Relaxed structures: P63/mmc AgAlO2(10-10) on I-42d CuGaSe2(101)

2 cells of AgAlO2(10-10) on 2 of CuGaSe2(101), with [1-210] along [010]; the film is strained by +1.2% and −2.5% in the plane and +0.7% along its normal. The learned potential PET-MAD placed the film on the substrate, for up to three pairs of terminations. DFT then relaxed up to 6 Å on each side of the interface, with the rest of the substrate held and the rest of the film rigid, and the same atoms of each slab alone.

The interface (32 Ag, 32 Al, 20 Cu, 20 Ga, 64 O and 40 Se atoms), relaxed in r2SCAN+rVV10:
208
Lattice="5.5943 0 0 0 12.3769 0 0 0 60.48" pbc="T T F"
Se 3.815 1.667 7.875
Se 1.018 7.855 7.875
Cu 5.514 0.382 8.565
Cu 2.717 6.571 8.565
Cu 5.272 2.949 9.16
Cu 2.475 9.137 9.16
Se 4.3 5.226 9.458
Se 1.503 11.415 9.458
Ga 2.882 1.01 9.966
Ga 0.085 7.199 9.966
Se 1.42 2.841 10.711
Se 4.217 9.029 10.711
Ga 2.802 4.752 11.308
Ga 0.004 10.941 11.308
Se 4.192 0.419 11.946
Se 1.395 6.607 11.946
Cu 5.589 2.265 12.55
Cu 2.792 8.454 12.55
Se 4.217 4.126 13.173
Se 1.42 10.314 13.173
Cu 0 5.989 13.797
Cu 2.797 12.177 13.797
Se 1.399 1.654 14.401
Se 4.196 7.842 14.401
Ga 2.797 3.527 15.044
Ga 0 9.715 15.044
Se 1.377 5.39 15.668
Se 4.174 11.579 15.668
Ga 0 1.065 16.292
Ga 2.797 7.253 16.292
Se 4.196 2.938 16.935
Se 1.399 9.126 16.935
Cu 0 4.791 17.54
Cu 2.797 10.98 17.54
Se 1.42 0.466 18.163
Se 4.217 6.654 18.163
Cu 2.797 2.329 18.787
Cu 0 8.518 18.787
Se 1.399 4.183 19.392
Se 4.196 10.371 19.392
Ga 2.797 6.055 20.035
Ga 0 12.244 20.035
Se 4.174 1.73 20.659
Se 1.377 7.919 20.659
Ga 0 3.593 21.282
Ga 2.797 9.782 21.282
Se 4.196 5.466 21.925
Se 1.399 11.655 21.925
Cu 2.797 1.131 22.53
Cu 0 7.32 22.53
Se 1.42 2.994 23.154
Se 4.217 9.183 23.154
Cu 2.797 4.858 23.777
Cu 0 11.046 23.777
Se 4.196 0.523 24.382
Se 1.399 6.711 24.382
Ga 0 2.396 25.025
Ga 2.797 8.584 25.025
Se 4.174 4.259 25.649
Se 1.377 10.447 25.649
Ga 0 6.122 26.273
Ga 2.797 12.31 26.273
Se 4.231 8.025 26.918
Se 1.378 1.76 26.951
Cu 2.855 3.563 27.526
Cu 0.087 9.851 27.622
Se 1.471 5.503 27.98
Se 4.2 11.667 28.211
Cu 2.761 7.406 28.695
Cu 0.148 1.022 28.911
Se 4.262 2.872 29.363
Se 1.449 9.221 29.536
Ga 5.431 4.947 29.672
Ga 2.861 11.115 30.192
Se 4.154 6.745 30.553
Se 1.396 0.534 30.923
Se 1.716 4.67 31.084
Ga 2.686 2.529 31.21
Ga 5.522 8.546 31.325
Se 4.355 10.566 32.031
O 3.023 2.673 33.071
Ag 0.134 5.257 33.091
Ag 2.99 5.53 33.12
O 0.249 7.851 33.096
O 0.187 2.994 33.333
O 3.02 7.678 33.334
Al 1.578 2.243 34.179
Al 4.419 2.239 34.185
Al 1.637 8.356 34.218
Al 4.388 8.429 34.184
Ag 0.209 11.467 34.817
Ag 3.006 11.508 34.829
O 0.205 1.181 34.958
O 2.998 1.227 34.982
O 0.221 9.369 34.995
O 2.992 9.414 35.035
Ag 1.597 5.283 35.69
Ag 4.396 5.3 35.683
O 1.612 3.169 35.795
O 4.386 3.174 35.799
O 1.595 7.398 35.804
O 4.418 7.421 35.784
Al 0.204 2.176 36.641
Al 3 2.176 36.647
Al 0.207 8.386 36.658
Al 3.007 8.394 36.655
Ag 1.605 11.466 37.394
Ag 4.403 11.468 37.399
O 1.601 1.222 37.458
O 4.403 1.222 37.456
O 1.603 9.335 37.477
O 4.405 9.339 37.475
O 0.205 3.158 38.285
O 3.002 3.156 38.291
Ag 0.204 5.276 38.263
Ag 3.002 5.276 38.263
O 0.204 7.393 38.294
O 3.005 7.395 38.287
Al 1.605 2.181 39.123
Al 4.402 2.181 39.123
Al 1.604 8.37 39.126
Al 4.401 8.37 39.126
O 0.205 1.212 39.956
O 3.002 1.212 39.956
O 0.206 9.338 39.958
O 3.003 9.338 39.958
Ag 0.206 11.464 39.951
Ag 3.003 11.464 39.951
O 1.606 3.149 40.792
O 4.403 3.149 40.792
Ag 1.604 5.275 40.8
Ag 4.401 5.275 40.8
O 1.603 7.402 40.796
O 4.4 7.402 40.796
Al 0.206 2.181 41.625
Al 3.003 2.181 41.625
Al 0.205 8.37 41.628
Al 3.002 8.37 41.628
O 1.603 1.212 42.459
O 4.401 1.212 42.459
O 1.605 9.338 42.46
O 4.402 9.338 42.46
Ag 1.604 11.464 42.454
Ag 4.401 11.464 42.454
O 0.207 3.149 43.295
O 3.004 3.149 43.295
Ag 0.206 5.275 43.302
Ag 3.003 5.275 43.302
O 0.204 7.402 43.299
O 3.001 7.402 43.299
Al 1.605 2.181 44.127
Al 4.402 2.181 44.127
Al 1.604 8.37 44.131
Al 4.401 8.37 44.131
O 0.205 1.212 44.961
O 3.002 1.212 44.961
O 0.206 9.338 44.962
O 3.003 9.338 44.962
Ag 0.206 11.464 44.956
Ag 3.003 11.464 44.956
O 1.606 3.149 45.797
O 4.403 3.149 45.797
Ag 1.604 5.275 45.804
Ag 4.401 5.275 45.804
O 1.603 7.402 45.801
O 4.4 7.402 45.801
Al 0.206 2.181 46.63
Al 3.003 2.181 46.63
Al 0.205 8.37 46.633
Al 3.002 8.37 46.633
O 1.604 1.222 47.454
O 4.401 1.222 47.454
O 1.604 9.328 47.457
O 4.401 9.328 47.457
Ag 1.605 11.464 47.477
Ag 4.403 11.464 47.477
O 0.206 3.166 48.305
O 3.003 3.166 48.305
Ag 0.207 5.276 48.342
Ag 3.004 5.276 48.342
O 0.205 7.383 48.308
O 3.002 7.383 48.308
Al 1.604 2.202 49.117
Al 4.401 2.202 49.117
Al 1.603 8.349 49.12
Al 4.401 8.349 49.12
O 0.205 1.206 49.886
O 3.003 1.206 49.886
O 0.205 9.343 49.888
O 3.003 9.343 49.888
Ag 0.206 11.464 50
Ag 3.003 11.464 50
O 1.603 3.124 50.893
O 4.401 3.124 50.893
Ag 1.605 5.276 50.898
Ag 4.403 5.276 50.898
O 1.602 7.425 50.896
O 4.399 7.425 50.896
Al 0.205 1.964 51.578
Al 3.002 1.964 51.578
Al 0.205 8.585 51.58
Al 3.002 8.585 51.58
O 1.603 1.199 52.418
O 4.4 1.199 52.418
O 1.603 9.35 52.42
O 4.4 9.35 52.42
Ag 1.606 11.463 52.601
Ag 4.404 11.463 52.601

The strained slab of P63/mmc AgAlO2(10-10) alone (32 Ag, 32 Al and 64 O atoms), relaxed in r2SCAN+rVV10:
128
Lattice="5.5943 0 0 0 12.3769 0 0 0 33.6" pbc="T T F"
Ag 0.207 5.267 7.096
Ag 3.004 5.267 7.096
O 0.207 3.159 7.259
O 3.004 3.159 7.258
O 0.206 7.375 7.262
O 3.003 7.375 7.262
Al 1.605 2.392 8.1
Al 4.402 2.392 8.1
Al 1.604 8.141 8.102
Al 4.402 8.141 8.103
O 0.207 1.226 8.777
O 3.004 1.225 8.778
O 0.206 9.309 8.779
O 3.003 9.308 8.779
Ag 0.207 11.456 8.774
Ag 3.004 11.456 8.774
Ag 1.605 5.268 9.683
Ag 4.403 5.268 9.683
O 1.605 3.149 9.781
O 4.403 3.149 9.781
O 1.605 7.386 9.785
O 4.402 7.386 9.785
Al 0.207 2.151 10.555
Al 3.004 2.151 10.555
Al 0.206 8.384 10.558
Al 3.003 8.384 10.558
Ag 1.606 11.457 11.334
Ag 4.403 11.457 11.334
O 1.606 1.187 11.364
O 4.403 1.187 11.363
O 1.605 9.349 11.366
O 4.402 9.349 11.366
O 0.208 3.132 12.216
O 3.005 3.132 12.216
Ag 0.207 5.269 12.205
Ag 3.004 5.269 12.205
O 0.206 7.405 12.219
O 3.004 7.405 12.219
Al 1.606 2.174 13.045
Al 4.404 2.174 13.045
Al 1.605 8.363 13.048
Al 4.402 8.363 13.048
O 0.206 1.206 13.878
O 3.003 1.206 13.878
O 0.208 9.332 13.88
O 3.005 9.332 13.88
Ag 0.207 11.457 13.873
Ag 3.004 11.457 13.873
O 1.607 3.142 14.714
O 4.404 3.142 14.714
Ag 1.606 5.269 14.722
Ag 4.403 5.269 14.722
O 1.604 7.395 14.718
O 4.401 7.395 14.718
Al 0.208 2.174 15.547
Al 3.005 2.174 15.547
Al 0.207 8.363 15.55
Al 3.004 8.363 15.55
O 1.605 1.206 16.381
O 4.402 1.206 16.381
O 1.606 9.332 16.382
O 4.403 9.332 16.382
Ag 1.606 11.457 16.376
Ag 4.403 11.457 16.376
O 0.208 3.142 17.217
O 3.006 3.142 17.217
Ag 0.207 5.269 17.224
Ag 3.004 5.269 17.224
O 0.205 7.395 17.221
O 3.003 7.395 17.221
Al 1.606 2.174 18.049
Al 4.404 2.174 18.049
Al 1.605 8.363 18.053
Al 4.402 8.363 18.053
O 0.206 1.206 18.883
O 3.003 1.206 18.883
O 0.208 9.332 18.884
O 3.005 9.332 18.884
Ag 0.207 11.457 18.878
Ag 3.004 11.457 18.878
O 1.607 3.142 19.719
O 4.404 3.142 19.719
Ag 1.606 5.269 19.726
Ag 4.403 5.269 19.726
O 1.604 7.395 19.723
O 4.401 7.395 19.723
Al 0.208 2.174 20.552
Al 3.005 2.174 20.552
Al 0.207 8.363 20.555
Al 3.004 8.363 20.555
O 1.606 1.215 21.376
O 4.403 1.215 21.376
O 1.605 9.321 21.379
O 4.403 9.321 21.379
Ag 1.607 11.458 21.399
Ag 4.404 11.458 21.399
O 0.208 3.16 22.227
O 3.005 3.16 22.227
O 0.206 7.377 22.23
O 3.003 7.377 22.23
Ag 0.208 5.269 22.264
Ag 3.005 5.269 22.264
Al 1.606 2.196 23.039
Al 4.403 2.196 23.039
Al 1.605 8.342 23.042
Al 4.402 8.342 23.042
O 0.207 1.2 23.808
O 3.004 1.2 23.808
O 0.207 9.337 23.81
O 3.004 9.337 23.81
Ag 0.207 11.458 23.922
Ag 3.004 11.458 23.922
O 1.605 3.117 24.816
O 4.402 3.117 24.816
Ag 1.607 5.269 24.82
Ag 4.404 5.269 24.82
O 1.604 7.418 24.818
O 4.401 7.418 24.818
Al 0.207 1.957 25.5
Al 3.004 1.957 25.5
Al 0.206 8.579 25.502
Al 3.003 8.579 25.502
O 1.604 1.192 26.34
O 4.402 1.192 26.34
O 1.604 9.344 26.342
O 4.401 9.344 26.342
Ag 1.608 11.457 26.523
Ag 4.405 11.457 26.523

The interface (32 Ag, 32 Al, 20 Cu, 20 Ga, 64 O and 40 Se atoms), relaxed in r2SCAN+rVV10:
208
Lattice="5.5943 0 0 0 12.3769 0 0 0 60.48" pbc="T T F"
Se 4.212 5.305 7.661
Se 1.415 11.493 7.661
Se 1.314 2.914 8.672
Se 4.111 9.103 8.672
Ga 2.404 0.838 8.849
Ga 5.201 7.027 8.849
Ga 2.785 4.657 9.446
Ga 5.582 10.845 9.446
Se 4.281 0.423 10.225
Se 1.484 6.612 10.225
Cu 0.112 2.336 10.665
Cu 2.91 8.524 10.665
Se 4.198 4.105 11.362
Se 1.401 10.294 11.362
Cu 5.562 5.978 11.978
Cu 2.765 12.167 11.978
Se 1.393 1.666 12.596
Se 4.191 7.855 12.596
Ga 2.797 3.527 13.237
Ga 0 9.715 13.237
Se 1.377 5.39 13.861
Se 4.174 11.579 13.861
Ga 0 1.065 14.485
Ga 2.797 7.253 14.485
Se 4.196 2.938 15.128
Se 1.399 9.126 15.128
Cu 0 4.791 15.733
Cu 2.797 10.98 15.733
Se 1.42 0.466 16.356
Se 4.217 6.654 16.356
Cu 2.797 2.329 16.98
Cu 0 8.518 16.98
Se 1.399 4.183 17.585
Se 4.196 10.371 17.585
Ga 2.797 6.055 18.228
Ga 0 12.244 18.228
Se 4.174 1.73 18.851
Se 1.377 7.919 18.851
Ga 0 3.593 19.475
Ga 2.797 9.782 19.475
Se 4.196 5.466 20.118
Se 1.399 11.655 20.118
Cu 2.797 1.131 20.723
Cu 0 7.32 20.723
Se 1.42 2.994 21.347
Se 4.217 9.183 21.347
Cu 2.797 4.858 21.97
Cu 0 11.046 21.97
Se 4.196 0.523 22.575
Se 1.399 6.711 22.575
Ga 0 2.396 23.218
Ga 2.797 8.584 23.218
Se 4.174 4.259 23.842
Se 1.377 10.447 23.842
Ga 0 6.122 24.465
Ga 2.797 12.31 24.465
Se 1.399 1.806 25.109
Se 4.196 7.995 25.109
Cu 2.797 3.66 25.713
Cu 0 9.848 25.713
Se 1.42 5.523 26.337
Se 4.217 11.711 26.337
Cu 5.588 1.183 26.938
Cu 2.799 7.402 26.996
Se 4.239 3.081 27.483
Se 1.358 9.229 27.623
Ga 5.579 4.95 28.213
Ga 2.836 11.043 28.214
Se 1.446 0.586 28.727
Se 4.216 6.837 28.882
Ga 2.789 2.522 29.314
Ga 0.105 8.632 29.653
Se 1.462 4.433 30.076
Cu 5.332 0.058 30.152
Se 4.142 10.45 30.18
Cu 2.474 6.588 30.427
Se 4.109 1.78 31.088
Cu 0.097 3.437 31.594
Se 1.236 8.089 31.72
Cu 2.482 10.047 31.895
Ag 2.677 1.216 33.257
Ag 5.52 1.166 33.395
O 2.693 11.322 33.417
O 5.501 11.42 33.525
O 2.694 3.433 33.579
O 5.517 3.402 33.562
Al 1.324 4.193 34.431
Al 4.087 4.174 34.419
Al 1.288 10.639 34.383
Al 4.109 10.67 34.391
Ag 5.507 7.432 34.99
Ag 2.707 7.451 35.033
O 2.709 5.329 35.128
O 5.499 5.3 35.084
O 2.707 9.572 35.134
O 5.492 9.561 35.119
Ag 1.315 1.263 35.926
Ag 4.099 1.267 35.942
O 1.31 11.516 36.02
O 4.093 11.529 36.025
O 1.304 3.386 36.084
O 4.107 3.381 36.078
Al 2.701 10.537 36.848
Al 5.5 10.54 36.845
Al 2.705 4.394 36.866
Al 5.502 4.387 36.863
Ag 1.304 7.475 37.603
Ag 4.106 7.476 37.599
O 1.303 5.361 37.658
O 4.106 5.359 37.657
O 1.302 9.588 37.664
O 4.103 9.592 37.663
Ag 2.703 1.292 38.483
Ag 5.503 1.292 38.481
O 2.704 3.423 38.514
O 5.501 3.42 38.515
O 2.704 11.537 38.493
O 5.501 11.538 38.49
Al 1.305 4.39 39.336
Al 4.102 4.39 39.336
Al 1.306 10.578 39.333
Al 4.103 10.578 39.333
O 2.704 5.359 40.167
O 5.502 5.359 40.167
Ag 2.704 7.484 40.161
Ag 5.501 7.484 40.161
O 2.703 9.609 40.166
O 5.5 9.609 40.166
Ag 1.305 1.296 41.009
Ag 4.103 1.296 41.009
O 1.304 3.422 41.006
O 4.101 3.422 41.006
O 1.307 11.546 41.002
O 4.104 11.546 41.002
Al 2.703 4.39 41.838
Al 5.501 4.39 41.838
Al 2.705 10.578 41.835
Al 5.502 10.578 41.835
O 1.306 5.359 42.67
O 4.103 5.359 42.67
Ag 1.305 7.484 42.663
Ag 4.103 7.484 42.663
O 1.305 9.609 42.668
O 4.102 9.609 42.668
Ag 2.704 1.296 43.512
Ag 5.501 1.296 43.512
O 2.702 3.422 43.508
O 5.5 3.422 43.508
O 2.705 11.546 43.504
O 5.503 11.546 43.504
Al 1.305 4.39 44.34
Al 4.102 4.39 44.34
Al 1.306 10.578 44.337
Al 4.103 10.578 44.337
O 2.704 5.359 45.172
O 5.502 5.359 45.172
Ag 2.704 7.484 45.165
Ag 5.501 7.484 45.165
O 2.703 9.609 45.17
O 5.5 9.609 45.17
Ag 1.305 1.296 46.014
Ag 4.103 1.296 46.014
O 1.304 3.422 46.01
O 4.101 3.422 46.01
O 1.307 11.546 46.006
O 4.104 11.546 46.006
Al 2.703 4.39 46.842
Al 5.501 4.39 46.842
Al 2.705 10.578 46.839
Al 5.502 10.578 46.839
O 1.305 5.348 47.666
O 4.102 5.348 47.666
Ag 1.307 7.484 47.686
Ag 4.104 7.484 47.686
O 1.305 9.619 47.664
O 4.102 9.619 47.664
O 2.703 3.403 48.517
O 5.5 3.403 48.517
O 2.704 11.564 48.515
O 5.502 11.564 48.515
Ag 2.705 1.296 48.551
Ag 5.502 1.296 48.551
Al 1.305 4.369 49.33
Al 4.102 4.369 49.33
Al 1.305 10.599 49.327
Al 4.103 10.599 49.327
O 2.704 5.364 50.097
O 5.501 5.364 50.097
O 2.704 9.603 50.096
O 5.501 9.603 50.096
Ag 2.704 7.484 50.21
Ag 5.501 7.484 50.21
Ag 1.307 1.296 51.107
Ag 4.104 1.296 51.107
O 1.303 3.445 51.105
O 4.101 3.445 51.105
O 1.305 11.521 51.103
O 4.102 11.521 51.103
Al 2.703 4.605 51.79
Al 5.5 4.605 51.79
Al 2.703 10.361 51.788
Al 5.501 10.361 51.788
O 1.304 5.371 52.63
O 4.101 5.371 52.63
O 1.304 9.596 52.627
O 4.101 9.596 52.627
Ag 1.308 7.483 52.811
Ag 4.105 7.483 52.811
